Relaxed structures: P63/mcm Hf5Ge3(10-10) on Fm-3m TaN(100)

2 cells of Hf5Ge3(10-10) on 9 of TaN(100), with [1-21-3] along [011]; the film is strained by +3.1% and −3.6% in the plane and +0.8% along its normal. The learned potential PET-MAD placed the film on the substrate, for up to three pairs of terminations. DFT then relaxed up to 6 Å on each side of the interface, with the rest of the substrate held and the rest of the film rigid, and the same atoms of each slab alone.

The interface (24 Ge, 40 Hf, 54 N and 54 Ta atoms), relaxed in r2SCAN+rVV10:
172
Lattice="-9.3095 0 0 -3.1032 -9.3095 0 0 0 40.32" pbc="T T F"
N -9.587 -6.307 7.376
N -6.484 -6.307 7.376
N -3.381 -6.307 7.376
N -9.587 -3.204 7.376
N -6.484 -3.204 7.376
N -3.381 -3.204 7.376
N -6.484 -0.101 7.376
N -3.381 -0.101 7.376
N -0.277 -0.101 7.376
Ta -11.14 -7.862 7.737
Ta -8.037 -7.862 7.737
Ta -4.934 -7.862 7.737
Ta -8.037 -4.759 7.737
Ta -4.934 -4.759 7.737
Ta -1.831 -4.759 7.737
Ta -8.037 -1.655 7.737
Ta -4.934 -1.655 7.737
Ta -1.831 -1.655 7.737
Ta -9.547 -6.285 9.662
Ta -6.444 -6.285 9.662
Ta -3.341 -6.285 9.662
Ta -9.547 -3.182 9.662
Ta -6.444 -3.182 9.662
Ta -3.341 -3.182 9.662
Ta -6.444 -0.079 9.662
Ta -3.341 -0.079 9.662
Ta -0.238 -0.079 9.662
N -11.098 -7.833 9.914
N -7.995 -7.833 9.914
N -4.892 -7.833 9.914
N -7.995 -4.73 9.914
N -4.892 -4.73 9.914
N -1.789 -4.73 9.914
N -7.995 -1.627 9.914
N -4.892 -1.627 9.914
N -1.789 -1.627 9.914
N -9.61 -6.299 11.917
N -6.507 -6.299 11.917
N -3.404 -6.299 11.917
N -9.61 -3.196 11.917
N -6.507 -3.196 11.917
N -3.404 -3.196 11.917
N -6.507 -0.093 11.917
N -3.404 -0.093 11.917
N -0.301 -0.093 11.917
Ta -11.154 -7.848 12.129
Ta -8.05 -7.848 12.129
Ta -4.947 -7.848 12.129
Ta -8.05 -4.745 12.129
Ta -4.947 -4.745 12.129
Ta -1.844 -4.745 12.129
Ta -8.05 -1.641 12.129
Ta -4.947 -1.641 12.129
Ta -1.844 -1.641 12.129
Ta -6.297 -9.249 14.126
Ta -9.453 -6.263 14.113
Ta -3.155 -6.128 14.121
Ta -3.28 -3.263 14.131
Ta -9.452 -3.142 14.113
Ta -6.293 -3.104 14.104
Ta -6.433 -0.152 14.119
Ta -0.184 -0.108 14.126
N -4.681 -7.693 14.178
Ta -6.471 -6.357 14.157
N -11.04 -7.815 14.35
N -4.713 -1.559 14.33
N -8.033 -7.899 14.365
N -4.893 -4.789 14.361
N -7.893 -4.68 14.37
N -1.604 -4.662 14.445
N -7.944 -1.657 14.427
N -1.773 -1.65 14.379
Ta -4.875 -7.831 16.276
N -6.363 -3.072 16.294
N -6.449 -0.115 16.306
N -0.23 -0.101 16.327
N -3.271 -0.017 16.29
N -3.32 -6.245 16.419
N -3.333 -3.287 16.406
N -6.47 -6.359 16.467
N -9.447 -6.254 16.486
N -9.515 -3.233 16.475
Ta -4.795 -1.58 16.522
Ta -8.052 -7.899 16.577
Ta -11.039 -7.823 16.637
Ta -4.987 -4.756 16.583
Ta -7.851 -4.689 16.624
Ta -1.796 -1.678 16.605
Ta -7.96 -1.64 16.641
Ta -1.744 -4.811 16.67
N -4.915 -7.836 18.328
Ta -3.155 -9.306 18.495
Ta -6.314 -0.215 18.52
Ta -3.306 -0.194 18.473
Ta -6.412 -3.34 18.573
Ta -3.253 -3.014 18.597
N -7.898 -7.887 18.693
Ta -3.272 -6.419 18.721
N -8.078 -4.86 18.715
N -4.724 -4.741 18.721
N -1.673 -4.627 18.727
Ta -9.371 -2.962 18.698
Ta -9.653 -6.474 18.784
Ta -6.336 -6.338 18.789
N -4.894 -1.752 18.809
N -1.64 -1.468 18.875
N -7.808 -1.544 19.036
N -3.203 -8.201 20.149
Hf -7.909 -8.416 20.816
Hf -1.688 -4.251 20.827
Hf -7.873 -4.926 20.868
Hf -4.756 -4.556 20.911
Hf -1.641 -0.375 20.918
Hf -10.946 -9.195 21.197
Hf -6.252 -2.136 21.153
Ge -5.911 -6.972 21.717
Hf -3.221 -6.833 21.664
Ge -9.803 -6.615 21.737
Ge -9.038 -2.446 21.726
Ge -3.633 -2.008 21.773
Ge -2.879 -4.617 23.308
Ge -6.677 -4.235 23.262
Ge -5.894 -0.058 23.277
Ge -3.558 -8.978 23.36
Hf -6.282 -9.112 23.655
Hf -7.839 -6.789 23.724
Hf -9.431 -4.509 23.688
Hf -1.665 -2.17 23.702
Hf -7.83 -1.669 24.206
Hf -10.94 -7.379 24.281
Hf -4.758 -6.236 24.299
Hf -4.79 -2.65 24.261
Hf -3.891 -9.17 25.993
Hf -8.711 -9.106 25.992
Ge -6.375 -7.501 25.992
Ge -9.332 -6.117 25.993
Hf -6.994 -4.515 25.993
Hf -2.504 -4.451 25.992
Ge -9.478 -2.846 25.992
Ge -3.126 -1.462 25.993
Hf -10.96 -7.353 27.747
Hf -4.74 -6.268 27.744
Hf -4.754 -2.698 27.747
Hf -7.844 -1.614 27.744
Hf -6.299 -9.137 28.297
Hf -7.852 -6.811 28.262
Hf -9.402 -4.482 28.297
Hf -1.646 -2.156 28.262
Ge -3.611 -8.905 28.703
Ge -2.779 -4.72 28.701
Ge -6.715 -4.25 28.703
Ge -5.882 -0.065 28.701
Ge -5.891 -7.051 30.206
Ge -9.81 -6.572 30.21
Ge -8.994 -2.397 30.206
Ge -3.604 -1.917 30.21
Hf -10.954 -9.138 30.649
Hf -3.198 -6.812 30.611
Hf -4.748 -4.484 30.649
Hf -6.301 -2.157 30.611
Hf -7.843 -8.58 31.231
Hf -7.862 -5.041 31.231
Hf -1.636 -3.925 31.231
Hf -1.656 -0.386 31.231
Hf -10.22 -6.883 32.829
Hf -5.49 -6.74 32.827
Hf -4.014 -2.228 32.829
Hf -8.594 -2.085 32.827
Ge -3.146 -8.48 32.949
Ge -6.249 -3.825 32.949
Ge -3.248 -5.144 32.951
Ge -6.351 -0.489 32.951

The strained slab of P63/mcm Hf5Ge3(10-10) alone (24 Ge and 40 Hf atoms), relaxed in r2SCAN+rVV10:
64
Lattice="-9.3095 0 0 -3.1032 -9.3095 0 0 0 25.6" pbc="T T F"
Hf -8.078 -8.944 6.866
Hf -7.911 -5.139 6.865
Hf -1.874 -4.29 6.863
Hf -1.706 -0.485 6.865
Ge -9.949 -6.822 7.125
Ge -3.744 -2.167 7.123
Ge -6.041 -7.263 7.157
Ge -9.145 -2.609 7.152
Hf -3.34 -7.04 7.336
Hf -4.892 -4.713 7.29
Hf -6.444 -2.386 7.335
Hf -7.996 -0.058 7.284
Ge -3.716 -9.129 9.229
Ge -2.963 -4.952 9.226
Ge -6.82 -4.473 9.23
Ge -6.069 -0.295 9.226
Hf -7.994 -7.041 9.454
Hf -9.546 -4.715 9.48
Hf -1.789 -2.386 9.452
Hf -3.34 -0.06 9.48
Hf -11.064 -7.527 10.041
Hf -4.861 -2.862 10.035
Hf -8.027 -1.897 10.047
Hf -4.923 -6.549 10.053
Ge -6.516 -7.739 11.842
Ge -9.474 -6.354 11.843
Hf -7.135 -4.753 11.843
Hf -2.646 -4.689 11.842
Ge -9.619 -3.084 11.842
Ge -3.267 -1.699 11.843
Hf -0.929 -0.098 11.843
Hf -5.749 -0.034 11.842
Hf -11.101 -7.59 13.597
Hf -4.882 -6.506 13.594
Hf -4.895 -2.936 13.597
Hf -7.985 -1.851 13.594
Hf -7.994 -7.048 14.112
Hf -9.544 -4.72 14.147
Hf -1.787 -2.394 14.112
Hf -3.337 -0.065 14.147
Ge -3.753 -9.143 14.553
Ge -2.921 -4.957 14.551
Ge -6.856 -4.488 14.553
Ge -6.024 -0.303 14.551
Ge -6.032 -7.289 16.055
Ge -9.952 -6.809 16.059
Ge -9.136 -2.634 16.055
Ge -3.745 -2.155 16.059
Hf -3.339 -7.05 16.461
Hf -4.889 -4.721 16.499
Hf -6.442 -2.395 16.461
Hf -7.993 -0.066 16.499
Hf -7.984 -8.818 17.081
Hf -8.004 -5.279 17.081
Hf -1.778 -4.163 17.081
Hf -1.797 -0.624 17.081
Hf -10.362 -7.12 18.679
Hf -5.632 -6.977 18.677
Hf -4.156 -2.465 18.679
Hf -8.735 -2.322 18.677
Ge -3.287 -8.718 18.799
Ge -3.389 -5.382 18.801
Ge -6.39 -4.063 18.799
Ge -6.492 -0.727 18.801

The interface (24 Ge, 40 Hf, 54 N and 54 Ta atoms), relaxed in r2SCAN+rVV10:
172
Lattice="-9.3095 0 0 -3.1032 -9.3095 0 0 0 40.32" pbc="T T F"
N -9.587 -6.307 7.102
N -6.484 -6.307 7.102
N -3.381 -6.307 7.102
N -9.587 -3.204 7.102
N -6.484 -3.204 7.102
N -3.381 -3.204 7.102
N -6.484 -0.101 7.102
N -3.381 -0.101 7.102
N -0.277 -0.101 7.102
Ta -11.14 -7.862 7.463
Ta -8.037 -7.862 7.463
Ta -4.934 -7.862 7.463
Ta -8.037 -4.759 7.463
Ta -4.934 -4.759 7.463
Ta -1.831 -4.759 7.463
Ta -8.037 -1.655 7.463
Ta -4.934 -1.655 7.463
Ta -1.831 -1.655 7.463
Ta -9.547 -6.285 9.389
Ta -6.444 -6.285 9.389
Ta -3.341 -6.285 9.389
Ta -9.547 -3.182 9.389
Ta -6.444 -3.182 9.389
Ta -3.341 -3.182 9.389
Ta -6.444 -0.079 9.389
Ta -3.341 -0.079 9.389
Ta -0.238 -0.079 9.389
N -11.098 -7.833 9.64
N -7.995 -7.833 9.64
N -4.892 -7.833 9.64
N -7.995 -4.73 9.64
N -4.892 -4.73 9.64
N -1.789 -4.73 9.64
N -7.995 -1.627 9.64
N -4.892 -1.627 9.64
N -1.789 -1.627 9.64
N -9.61 -6.299 11.643
N -6.507 -6.299 11.643
N -3.404 -6.299 11.643
N -9.61 -3.196 11.643
N -6.507 -3.196 11.643
N -3.404 -3.196 11.643
N -6.507 -0.093 11.643
N -3.404 -0.093 11.643
N -0.301 -0.093 11.643
Ta -11.154 -7.848 11.855
Ta -8.05 -7.848 11.855
Ta -4.947 -7.848 11.855
Ta -8.05 -4.745 11.855
Ta -4.947 -4.745 11.855
Ta -1.844 -4.745 11.855
Ta -8.05 -1.641 11.855
Ta -4.947 -1.641 11.855
Ta -1.844 -1.641 11.855
Ta -6.4 -3.125 13.845
Ta -6.561 -0.171 13.841
Ta -6.607 -6.393 13.885
Ta -9.454 -6.334 13.852
Ta -3.3 -6.104 13.851
Ta -3.401 -3.275 13.908
Ta -9.583 -3.101 13.871
Ta -0.267 -0.094 13.887
Ta -3.25 -0.009 13.881
N -11.138 -7.786 14.021
N -4.815 -7.696 13.99
N -5.064 -4.822 14.021
N -7.994 -4.661 13.995
N -8.079 -8.028 14.056
N -1.645 -4.723 14.05
N -1.855 -1.658 14.137
N -4.844 -1.579 14.1
N -8.046 -1.673 14.185
N -6.473 -6.29 16.064
N -3.325 -6.333 16.058
N -9.56 -6.242 16.059
N -9.621 -3.218 16.145
N -6.409 -3.192 16.104
N -3.395 -3.022 16.099
N -6.551 -0.184 16.078
N -3.383 -0.055 16.121
Ta -10.983 -7.838 16.242
Ta -4.959 -7.817 16.152
Ta -7.975 -4.749 16.179
Ta -4.784 -4.722 16.213
Ta -1.93 -4.695 16.249
N -0.205 -0.066 16.161
Ta -8.103 -7.885 16.276
Ta -4.961 -1.554 16.434
Ta -8.053 -1.734 16.494
Ta -1.802 -1.581 16.451
N -4.915 -7.635 18.225
N -8.011 -4.897 18.23
Ta -9.472 -9.248 18.325
N -11.121 -7.722 18.277
N -7.911 -7.68 18.287
N -4.901 -4.853 18.276
N -1.722 -4.896 18.287
Ta -3.291 -3.372 18.321
Ta -3.515 -9.285 18.401
Ta -6.505 -3.203 18.356
Ta -3.245 -0.097 18.436
Ta -9.371 -3.189 18.523
N -1.746 -1.778 18.622
N -4.85 -1.697 18.607
N -7.985 -1.429 18.664
Ta -6.442 -6.261 19.028
Ta -9.504 -6.292 19.052
Ta -3.325 -6.296 19.09
Hf -4.836 -1.849 20.748
Hf -1.755 -1.644 20.793
Hf -7.982 -1.369 20.814
Ge -9.245 -8.602 20.903
Ge -3.619 -8.37 20.914
Ge -3.008 -4.186 20.907
Ge -6.673 -3.955 20.892
Hf -6.388 -8.547 21.308
Hf -9.538 -4.017 21.329
Hf -7.963 -6.28 21.564
Hf -11.082 -6.704 21.842
Hf -4.833 -5.874 21.836
Ge -9.531 -2.197 23.364
Ge -3.298 -1.04 23.363
Hf -8.848 -8.694 23.544
Hf -3.997 -8.668 23.539
Hf -7.074 -3.866 23.538
Hf -2.623 -3.888 23.537
Ge -6.452 -7.03 23.624
Ge -9.478 -5.533 23.631
Hf -11.088 -6.846 25.285
Hf -4.839 -5.713 25.282
Hf -4.864 -2.172 25.266
Hf -7.96 -1.069 25.265
Hf -6.411 -8.606 25.829
Hf -7.963 -6.278 25.798
Hf -9.514 -3.951 25.829
Hf -1.757 -1.623 25.798
Ge -9.102 -8.845 26.223
Ge -3.721 -8.366 26.225
Ge -2.896 -4.19 26.223
Ge -6.825 -3.711 26.225
Ge -6 -6.517 27.741
Ge -9.93 -6.035 27.742
Ge -9.104 -1.862 27.741
Ge -3.724 -1.38 27.742
Hf -3.311 -6.278 28.136
Hf -6.414 -1.623 28.136
Hf -11.066 -8.604 28.167
Hf -4.86 -3.949 28.167
Hf -4.878 -9.131 28.69
Hf -7.949 -8.078 28.69
Hf -7.981 -4.476 28.69
Hf -1.743 -3.423 28.69
Hf -10.179 -6.325 30.428
Hf -5.755 -6.234 30.427
Hf -3.972 -1.67 30.428
Hf -8.858 -1.579 30.427
Ge -9.568 -9.288 30.458
Ge -3.262 -7.925 30.457
Ge -3.361 -4.633 30.458
Ge -6.365 -3.27 30.457
Hf -4.878 -9.143 32.254
Hf -7.958 -8.069 32.26
Hf -7.981 -4.488 32.254
Hf -1.752 -3.415 32.26
Hf -3.317 -6.284 32.734
Hf -6.42 -1.629 32.734
Hf -11.069 -8.606 32.75
Hf -4.862 -3.951 32.75
Ge -6.017 -6.461 33.187
Ge -9.922 -6.096 33.189
Ge -9.12 -1.806 33.187
Ge -3.716 -1.441 33.189

The strained slab of P63/mcm Hf5Ge3(10-10) alone (24 Ge and 40 Hf atoms), relaxed in r2SCAN+rVV10:
64
Lattice="-9.3095 0 0 -3.1032 -9.3095 0 0 0 25.6" pbc="T T F"
Ge -9.12 -8.747 6.611
Ge -3.771 -8.338 6.609
Ge -2.914 -4.093 6.611
Ge -6.874 -3.683 6.609
Hf -7.999 -6.216 7.027
Hf -1.792 -1.562 7.027
Hf -6.445 -8.541 7.086
Hf -9.547 -3.885 7.086
Hf -11.118 -6.778 7.566
Hf -4.879 -5.651 7.564
Hf -4.911 -2.124 7.566
Hf -7.983 -0.996 7.565
Ge -6.513 -6.891 9.328
Ge -9.482 -5.538 9.329
Ge -9.617 -2.236 9.329
Ge -3.276 -0.882 9.329
Hf -4.02 -8.567 9.358
Hf -8.873 -8.516 9.358
Hf -7.123 -3.913 9.358
Hf -2.666 -3.862 9.358
Hf -11.108 -6.754 11.093
Hf -4.891 -5.672 11.095
Hf -4.902 -2.099 11.093
Hf -7.994 -1.017 11.095
Hf -6.446 -8.541 11.647
Hf -7.998 -6.214 11.616
Hf -9.549 -3.886 11.647
Hf -1.792 -1.559 11.616
Ge -9.138 -8.78 12.041
Ge -3.757 -8.302 12.043
Ge -2.931 -4.125 12.041
Ge -6.86 -3.647 12.043
Ge -6.036 -6.452 13.559
Ge -9.965 -5.97 13.559
Ge -9.139 -1.797 13.559
Ge -3.759 -1.316 13.559
Hf -11.102 -8.539 13.985
Hf -3.346 -6.213 13.954
Hf -4.896 -3.884 13.985
Hf -6.449 -1.559 13.954
Hf -4.913 -9.067 14.508
Hf -7.985 -8.013 14.508
Hf -8.017 -4.412 14.508
Hf -1.778 -3.358 14.508
Hf -10.214 -6.26 16.246
Hf -5.79 -6.169 16.245
Hf -4.008 -1.606 16.246
Hf -8.893 -1.514 16.245
Ge -9.603 -9.223 16.276
Ge -3.297 -7.86 16.275
Ge -3.397 -4.569 16.276
Ge -6.4 -3.206 16.275
Hf -4.914 -9.078 18.072
Hf -7.994 -8.005 18.078
Hf -8.017 -4.424 18.072
Hf -1.787 -3.35 18.078
Hf -11.104 -8.542 18.568
Hf -3.353 -6.219 18.552
Hf -4.898 -3.887 18.568
Hf -6.456 -1.564 18.552
Ge -6.052 -6.396 19.005
Ge -9.958 -6.031 19.007
Ge -9.156 -1.741 19.005
Ge -3.752 -1.376 19.007

The interface (24 Ge, 40 Hf, 54 N and 54 Ta atoms), relaxed in r2SCAN+rVV10:
172
Lattice="-9.3095 0 0 -3.1032 -9.3095 0 0 0 40.32" pbc="T T F"
N -9.587 -6.307 7.336
N -6.484 -6.307 7.336
N -3.381 -6.307 7.336
N -9.587 -3.204 7.336
N -6.484 -3.204 7.336
N -3.381 -3.204 7.336
N -6.484 -0.101 7.336
N -3.381 -0.101 7.336
N -0.277 -0.101 7.336
Ta -11.14 -7.862 7.697
Ta -8.037 -7.862 7.697
Ta -4.934 -7.862 7.697
Ta -8.037 -4.759 7.697
Ta -4.934 -4.759 7.697
Ta -1.831 -4.759 7.697
Ta -8.037 -1.655 7.697
Ta -4.934 -1.655 7.697
Ta -1.831 -1.655 7.697
Ta -9.547 -6.285 9.623
Ta -6.444 -6.285 9.623
Ta -3.341 -6.285 9.623
Ta -9.547 -3.182 9.623
Ta -6.444 -3.182 9.623
Ta -3.341 -3.182 9.623
Ta -6.444 -0.079 9.623
Ta -3.341 -0.079 9.623
Ta -0.238 -0.079 9.623
N -11.098 -7.833 9.874
N -7.995 -7.833 9.874
N -4.892 -7.833 9.874
N -7.995 -4.73 9.874
N -4.892 -4.73 9.874
N -1.789 -4.73 9.874
N -7.995 -1.627 9.874
N -4.892 -1.627 9.874
N -1.789 -1.627 9.874
N -9.61 -6.299 11.877
N -6.507 -6.299 11.877
N -3.404 -6.299 11.877
N -9.61 -3.196 11.877
N -6.507 -3.196 11.877
N -3.404 -3.196 11.877
N -6.507 -0.093 11.877
N -3.404 -0.093 11.877
N -0.301 -0.093 11.877
Ta -11.154 -7.848 12.089
Ta -8.05 -7.848 12.089
Ta -4.947 -7.848 12.089
Ta -8.05 -4.745 12.089
Ta -4.947 -4.745 12.089
Ta -1.844 -4.745 12.089
Ta -8.05 -1.641 12.089
Ta -4.947 -1.641 12.089
Ta -1.844 -1.641 12.089
Ta -6.489 -6.441 14.101
Ta -9.487 -6.335 14.081
Ta -3.324 -6.125 14.146
Ta -3.417 -3.283 14.145
Ta -6.401 -3.199 14.094
Ta -9.439 -3.122 14.084
Ta -0.27 -0.186 14.084
Ta -6.573 -0.125 14.107
Ta -3.214 -0.019 14.1
N -11.177 -7.833 14.239
N -1.658 -4.65 14.153
N -4.838 -1.555 14.154
N -8.05 -7.986 14.309
N -4.737 -7.786 14.26
N -7.956 -4.762 14.336
N -5.026 -4.824 14.382
N -7.967 -1.667 14.422
N -1.821 -1.74 14.365
Ta -1.827 -4.875 16.245
Ta -4.935 -1.81 16.246
N -3.522 -6.259 16.333
N -9.381 -6.229 16.318
N -3.352 -0.24 16.308
N -6.516 -0.15 16.338
N -0.19 -0.025 16.315
Ta -4.939 -7.964 16.435
Ta -11.088 -7.698 16.411
N -6.45 -6.299 16.391
N -9.561 -3.291 16.412
N -3.305 -3.222 16.428
N -6.565 -3.124 16.396
Ta -7.977 -7.913 16.506
Ta -7.913 -4.694 16.698
Ta -4.991 -4.668 16.682
Ta -8.179 -1.655 16.715
Ta -1.695 -1.639 16.675
N -1.845 -4.73 18.307
N -4.87 -1.628 18.309
Ta -6.606 -9.233 18.527
N -11.093 -8.085 18.506
Ta -3.187 -6.467 18.504
Ta -9.782 -6.403 18.51
Ta -6.299 -0.002 18.526
N -4.857 -7.861 18.583
N -8.114 -7.659 18.645
Ta -6.461 -6.453 18.654
Ta -0.279 -0.114 18.693
N -4.83 -4.959 18.809
N -8.085 -4.78 18.782
Ta -9.732 -3.207 18.784
Ta -6.243 -3.217 18.752
Ta -3.388 -3.236 18.832
N -7.904 -1.679 18.788
N -1.964 -1.55 18.788
Ge -8.056 -9.084 20.917
Ge -11.094 -6.726 20.893
Hf -4.466 -5.321 20.925
Hf -8.457 -5.133 20.868
Hf -7.56 -1.348 20.887
Hf -2.292 -1.166 20.925
Ge -1.917 -3.981 21.055
Ge -4.819 -2.505 21.058
Hf -3.336 -8.452 22.49
Hf -6.497 -7.353 22.496
Hf -6.461 -3.777 22.776
Hf -9.582 -2.714 22.772
Hf -9.573 -7.899 22.961
Hf -11.115 -5.539 23.307
Hf -3.368 -3.248 23.302
Hf -4.927 -0.955 23.323
Ge -4.517 -5.858 23.618
Ge -8.425 -5.379 23.636
Ge -7.62 -1.11 23.641
Ge -2.213 -0.634 23.617
Ge -7.636 -8.096 25.098
Ge -11.514 -7.703 25.096
Ge -1.398 -3.469 25.204
Ge -5.335 -3.025 25.207
Hf -4.92 -7.901 25.54
Hf -6.471 -5.582 25.591
Hf -8.024 -3.246 25.581
Hf -9.574 -0.909 25.594
Hf -9.579 -6.115 26.109
Hf -3.361 -5.033 26.109
Hf -3.373 -1.46 26.109
Hf -6.464 -0.378 26.109
Hf -11.819 -7.934 27.864
Hf -7.329 -7.869 27.863
Ge -4.993 -6.265 27.863
Ge -7.951 -4.88 27.864
Hf -5.612 -3.279 27.864
Hf -1.123 -3.215 27.863
Ge -8.096 -1.61 27.863
Ge -1.744 -0.225 27.864
Hf -9.566 -6.089 29.623
Hf -3.377 -5.059 29.623
Hf -3.36 -1.435 29.623
Hf -6.48 -0.404 29.623
Hf -4.92 -7.902 30.233
Hf -6.471 -5.575 30.189
Hf -8.023 -3.247 30.233
Hf -9.574 -0.92 30.189
Ge -7.632 -8.147 30.502
Ge -11.517 -7.657 30.502
Ge -1.425 -3.492 30.502
Ge -5.31 -3.002 30.502
Ge -4.53 -5.797 32.272
Ge -8.413 -5.349 32.265
Ge -7.633 -1.143 32.272
Ge -2.207 -0.695 32.265
Hf -11.125 -5.577 32.435
Hf -4.919 -0.922 32.435
Hf -9.573 -7.901 32.495
Hf -3.367 -3.246 32.495
Hf -3.294 -8.325 32.905
Hf -6.548 -7.474 32.907
Hf -6.397 -3.671 32.905
Hf -9.651 -2.819 32.907

The strained slab of P63/mcm Hf5Ge3(10-10) alone (24 Ge and 40 Hf atoms), relaxed in r2SCAN+rVV10:
64
Lattice="-9.3095 0 0 -3.1032 -9.3095 0 0 0 25.6" pbc="T T F"
Ge -8.074 -8.516 6.765
Ge -11.01 -7.147 6.764
Ge -1.869 -3.862 6.765
Ge -4.804 -2.494 6.764
Hf -8.772 -5.53 6.959
Hf -4.107 -5.479 6.958
Hf -2.566 -0.876 6.959
Hf -7.209 -0.824 6.958
Hf -3.34 -8.388 8.512
Hf -6.435 -7.275 8.512
Hf -6.443 -3.733 8.512
Hf -9.538 -2.621 8.511
Hf -9.542 -7.832 9.084
Hf -11.094 -5.505 9.125
Hf -3.336 -3.177 9.084
Hf -4.888 -0.85 9.124
Ge -4.483 -5.753 9.558
Ge -8.395 -5.256 9.559
Ge -7.587 -1.098 9.558
Ge -2.189 -0.601 9.559
Ge -7.576 -8.069 11.039
Ge -11.508 -7.595 11.04
Ge -1.37 -3.414 11.04
Ge -5.301 -2.941 11.04
Hf -4.887 -7.831 11.462
Hf -6.44 -5.504 11.483
Hf -7.99 -3.176 11.462
Hf -9.543 -0.85 11.483
Hf -9.547 -6.046 12.004
Hf -3.329 -4.964 12.004
Hf -3.341 -1.391 12.004
Hf -6.432 -0.309 12.004
Hf -11.787 -7.864 13.759
Hf -7.298 -7.8 13.758
Ge -4.962 -6.196 13.758
Ge -7.919 -4.811 13.759
Hf -5.581 -3.21 13.759
Hf -1.091 -3.145 13.758
Ge -8.065 -1.541 13.758
Ge -1.713 -0.156 13.759
Hf -9.535 -6.02 15.518
Hf -3.345 -4.99 15.518
Hf -3.328 -1.365 15.518
Hf -6.448 -0.335 15.518
Hf -4.888 -7.833 16.128
Hf -6.439 -5.506 16.084
Hf -7.991 -3.178 16.128
Hf -9.542 -0.851 16.084
Ge -7.6 -8.078 16.398
Ge -11.485 -7.588 16.398
Ge -1.394 -3.423 16.398
Ge -5.279 -2.933 16.398
Ge -4.498 -5.728 18.167
Ge -8.382 -5.28 18.16
Ge -7.601 -1.073 18.167
Ge -2.175 -0.625 18.16
Hf -11.094 -5.507 18.33
Hf -4.888 -0.853 18.33
Hf -9.542 -7.832 18.39
Hf -3.335 -3.177 18.39
Hf -3.262 -8.256 18.8
Hf -6.516 -7.405 18.802
Hf -6.366 -3.601 18.8
Hf -9.62 -2.75 18.802
